Relaxed structures from a DFT study of the gas-phase oxidative addition Ir(acac)(CO) + SiH4 → IrH(SiH3)(acac)(CO); acac: acetylacetonate

They can include metastable forms and fragments. Learned potentials proposed many of the starting structures.

A free molecule (6 C, 11 H, 1 Ir, 3 O and 1 Si atoms, singlet), relaxed in ωB97X-D3(BJ):
22
pbc="F F F"
Ir 1.309 0.911 -0.658
C -1.49 -2.267 -1.818
H -0.759 -3.09 -1.793
H -2.452 -2.618 -1.423
H -1.611 -1.969 -2.871
C -0.936 -1.099 -1.04
O 0.178 -0.653 -1.469
C -1.651 -0.593 0.06
H -2.586 -1.087 0.322
C -1.273 0.52 0.822
C -2.153 0.99 1.952
H -3.055 0.375 2.065
H -2.44 2.037 1.771
H -1.573 0.968 2.888
O -0.219 1.224 0.652
C 2.687 0.745 -1.858
O 3.553 0.654 -2.604
H 1.905 2.304 -0.216
Si 2.879 0.724 1.006
H 3.06 -0.729 1.301
H 2.411 1.384 2.254
H 4.219 1.27 0.66
